Relaxed crystal structures

Co7Ni5 (Pmm2), relaxed in r2SCAN:
{"group": "Pmm2", "cell": {"a": 2.459, "b": 7.421, "c": 6.994}, "sites": [["Co", "1a", 0, 0, 0], ["Co", "1a", 0, 0, 0.4977], ["Co", "1d", 0.5, 0.5, 0.7441], ["Co", "2g", 0, 0.3329, 0.4954], ["Co", "2h", 0.5, 0.1659, 0.2463], ["Ni", "1d", 0.5, 0.5, 0.2455], ["Ni", "2g", 0, 0.3333, 0.9958], ["Ni", "2h", 0.5, 0.1663, 0.747]]}

Co3Ga (Fm-3m), relaxed in r2SCAN:
{"group": "Fm-3m", "cell": {"a": 5.674}, "sites": [["Co", "4a", 0, 0, 0], ["Ga", "4b", 0.5, 0.5, 0.5], ["Co", "8c", 0.25, 0.25, 0.25]]}

CaCo2As2 (I4/mmm), relaxed in r2SCAN:
{"group": "I4/mmm", "cell": {"a": 4.005, "c": 10.099}, "sites": [["Ca", "2a", 0, 0, 0], ["Co", "4d", 0, 0.5, 0.25], ["As", "4e", 0, 0, 0.3638]]}
